Relaxed surfaces of ThSc9N10 (P4/m)

Miller indices refer to the conventional cell with roughly a = 7.2 Å, c = 4.6 Å. A slab's termination, or an adsorbate's site, needn't be the most stable one. Unless it was free, the lattice is the bulk crystal's, which may come from another functional.

A (001) slab with N5Sc4Th beyond the crystal's formula (N25Sc22Th3), relaxed in r2SCAN:
50
Lattice="7.2657 0 0 0 7.2657 0 0 0 24.8196" pbc="T T F"
Th 0 0 7.563
N 2.235 0.761 7.91
N 6.504 2.235 7.91
N 0.761 5.03 7.91
N 5.03 6.504 7.91
Sc 4.284 1.503 8.01
Sc 1.503 2.982 8.01
N 3.633 3.633 7.96
Sc 5.763 4.284 8.01
Sc 2.982 5.763 8.01
N 0 0 9.966
Sc 2.22 0.745 10.122
N 4.348 1.457 10.128
Sc 6.52 2.22 10.122
N 1.457 2.918 10.128
N 5.809 4.348 10.128
Sc 0.745 5.046 10.122
N 2.918 5.809 10.128
Sc 5.046 6.52 10.122
Sc 3.633 3.633 10.193
Th 0 0 12.41
N 2.262 0.759 12.41
Sc 4.316 1.479 12.41
N 6.507 2.262 12.41
Sc 1.479 2.95 12.41
N 3.633 3.633 12.41
Sc 5.787 4.316 12.41
N 0.759 5.003 12.41
Sc 2.95 5.787 12.41
N 5.003 6.507 12.41
Sc 3.633 3.633 14.626
Sc 2.22 0.745 14.697
N 4.348 1.457 14.691
Sc 6.52 2.22 14.697
N 1.457 2.918 14.691
N 5.809 4.348 14.691
Sc 0.745 5.046 14.697
N 2.918 5.809 14.691
Sc 5.046 6.52 14.697
N 0 0 14.853
Sc 4.284 1.503 16.81
Sc 1.503 2.982 16.81
Sc 5.763 4.284 16.81
Sc 2.982 5.763 16.81
N 2.235 0.761 16.909
N 6.504 2.235 16.909
N 3.633 3.633 16.86
N 0.761 5.03 16.909
N 5.03 6.504 16.909
Th 0 0 17.257

A (001) slab with N8Sc8Th2 beyond the crystal's formula (N48Sc44Th6), relaxed in r2SCAN:
98
Lattice="7.2657 0 0 0 14.5314 0 0 0 24.8196" pbc="T T F"
Th 7.264 7.274 7.566
Th 7.206 14.489 7.583
N 6.458 2.218 7.89
N 3.619 3.629 7.947
N 0.753 5.032 7.908
N 5.026 6.504 7.908
N 2.239 8.026 7.907
N 6.521 9.501 7.91
N 0.765 12.3 7.889
N 5.036 13.769 7.88
Sc 4.362 1.57 8
Sc 1.463 3.078 7.98
Sc 5.744 4.321 8.019
Sc 2.981 5.795 8.016
Sc 4.29 8.753 8.018
Sc 1.495 10.215 8.022
N 3.645 10.889 7.961
Sc 5.789 11.521 8.018
Sc 3.011 12.907 7.985
N 0.014 0.003 9.936
N 0 7.264 9.962
N 4.343 1.458 10.108
Sc 6.536 2.225 10.13
N 1.452 2.913 10.104
N 5.805 4.352 10.125
Sc 0.737 5.062 10.138
N 2.913 5.813 10.128
Sc 5.045 6.524 10.135
Sc 2.22 8.01 10.134
N 4.353 8.721 10.132
Sc 6.526 9.48 10.138
N 1.461 10.18 10.13
N 5.814 11.611 10.129
Sc 0.76 12.312 10.128
N 2.92 13.073 10.11
Sc 5.037 13.783 10.124
Sc 2.236 0.749 10.197
Sc 3.618 3.636 10.189
Sc 3.644 10.881 10.207
Th 0 0 12.41
N 2.27 0.759 12.4
Sc 4.322 1.49 12.411
N 6.505 2.262 12.408
Sc 1.47 2.951 12.413
N 3.629 3.634 12.404
Sc 5.782 4.317 12.406
N 0.755 5.001 12.406
Sc 2.947 5.788 12.406
N 5.001 6.507 12.409
Th 0 7.266 12.41
N 2.264 8.024 12.41
Sc 4.319 8.743 12.413
N 6.511 9.531 12.413
Sc 1.483 10.214 12.414
N 3.637 10.897 12.416
Sc 5.796 11.58 12.407
N 0.76 12.27 12.412
Sc 2.944 13.042 12.409
N 4.996 13.773 12.42
Sc 3.622 3.65 14.613
Sc 3.648 10.895 14.631
Sc 5.03 13.783 14.623
Sc 2.229 0.748 14.695
N 4.346 1.458 14.71
Sc 6.506 2.219 14.692
N 1.452 2.92 14.69
N 5.805 4.352 14.689
Sc 0.74 5.052 14.682
N 2.913 5.811 14.687
Sc 5.045 6.522 14.685
Sc 2.22 8.007 14.685
N 4.353 8.719 14.692
Sc 6.528 9.47 14.682
N 1.461 10.179 14.695
N 5.814 11.618 14.715
Sc 0.73 12.306 14.689
N 2.923 13.074 14.711
N 0 7.267 14.857
N 7.252 14.529 14.884
Sc 4.255 1.624 16.835
Sc 1.476 3.01 16.802
Sc 5.771 4.317 16.798
Sc 2.976 5.778 16.802
Sc 4.285 8.736 16.804
Sc 1.521 10.211 16.801
Sc 5.803 11.454 16.839
Sc 2.904 12.962 16.819
N 2.23 0.763 16.939
N 6.501 2.232 16.931
N 3.62 3.643 16.858
N 0.745 5.03 16.909
N 5.026 6.505 16.913
N 2.24 8.028 16.911
N 6.513 9.499 16.912
N 3.646 10.902 16.873
N 0.807 12.313 16.93
Th 0.06 0.042 17.236
Th 0.002 7.258 17.254

A (001) slab with N8Sc8Th2 beyond the crystal's formula (N48Sc44Th6), relaxed in r2SCAN:
98
Lattice="7.2657 0 0 0 14.5314 0 0 0 24.8196" pbc="T T F"
Th 0 7.266 7.453
Th 0 0 7.576
N 2.233 0.77 7.907
N 6.513 2.241 7.907
N 0.758 5.065 7.922
N 5.06 6.525 7.92
N 2.206 8.007 7.92
N 6.508 9.466 7.922
N 0.753 12.291 7.907
N 5.033 13.761 7.907
Sc 4.285 1.505 8.01
Sc 1.507 2.975 7.998
N 3.63 3.639 7.957
Sc 5.769 4.296 8.02
Sc 2.964 5.769 8.009
Sc 4.302 8.762 8.009
Sc 1.497 10.236 8.02
N 3.636 10.892 7.957
Sc 5.759 11.557 7.998
Sc 2.98 13.026 8.01
N 0 0 10.022
Sc 2.218 0.74 10.134
N 4.352 1.459 10.13
Sc 6.518 2.202 10.133
N 1.46 2.918 10.128
N 5.817 4.369 10.134
Sc 0.775 4.958 10.144
N 2.904 5.817 10.133
Sc 4.97 6.482 10.144
Sc 2.295 8.049 10.144
N 4.362 8.715 10.133
Sc 6.491 9.573 10.144
N 1.448 10.163 10.134
N 5.806 11.614 10.128
Sc 0.748 12.329 10.133
N 2.914 13.072 10.13
Sc 5.048 13.791 10.134
Sc 3.637 3.615 10.195
Sc 3.628 10.917 10.195
Th 0 0 12.438
N 2.258 0.758 12.408
Sc 4.327 1.481 12.398
N 6.51 2.258 12.407
Sc 1.482 2.939 12.42
N 3.633 3.633 12.41
Sc 5.783 4.327 12.4
N 0.756 5.008 12.413
Sc 2.939 5.785 12.422
N 5.007 6.507 12.411
Th 0 7.266 12.382
N 2.258 8.024 12.411
Sc 4.327 8.747 12.422
N 6.51 9.524 12.413
Sc 1.482 10.204 12.4
N 3.633 10.899 12.41
Sc 5.783 11.593 12.42
N 0.756 12.273 12.407
Sc 2.939 13.05 12.398
N 5.007 13.773 12.408
Sc 3.628 3.651 14.625
Sc 3.637 10.881 14.625
Sc 2.295 0.783 14.676
N 4.362 1.449 14.687
Sc 6.491 2.308 14.675
N 1.448 2.897 14.685
N 5.806 4.348 14.692
Sc 0.748 5.064 14.687
N 2.914 5.806 14.689
Sc 5.048 6.526 14.686
Sc 2.218 8.006 14.686
N 4.352 8.725 14.689
Sc 6.518 9.468 14.687
N 1.46 10.183 14.692
N 5.817 11.634 14.685
Sc 0.775 12.224 14.675
N 2.904 13.082 14.687
Sc 4.97 13.748 14.676
N 0 7.266 14.798
Sc 4.302 1.496 16.81
Sc 1.497 2.97 16.799
Sc 5.759 4.291 16.822
Sc 2.98 5.761 16.809
Sc 4.285 8.771 16.809
Sc 1.507 10.24 16.822
Sc 5.769 11.561 16.799
Sc 2.964 13.035 16.81
N 2.206 0.741 16.899
N 6.508 2.2 16.897
N 3.636 3.627 16.862
N 0.753 5.025 16.912
N 5.033 6.496 16.913
N 2.233 8.036 16.913
N 6.513 9.506 16.912
N 3.63 10.905 16.862
N 0.758 12.331 16.897
N 5.06 13.79 16.899
Th 0 7.266 17.243
Th 0 0 17.366
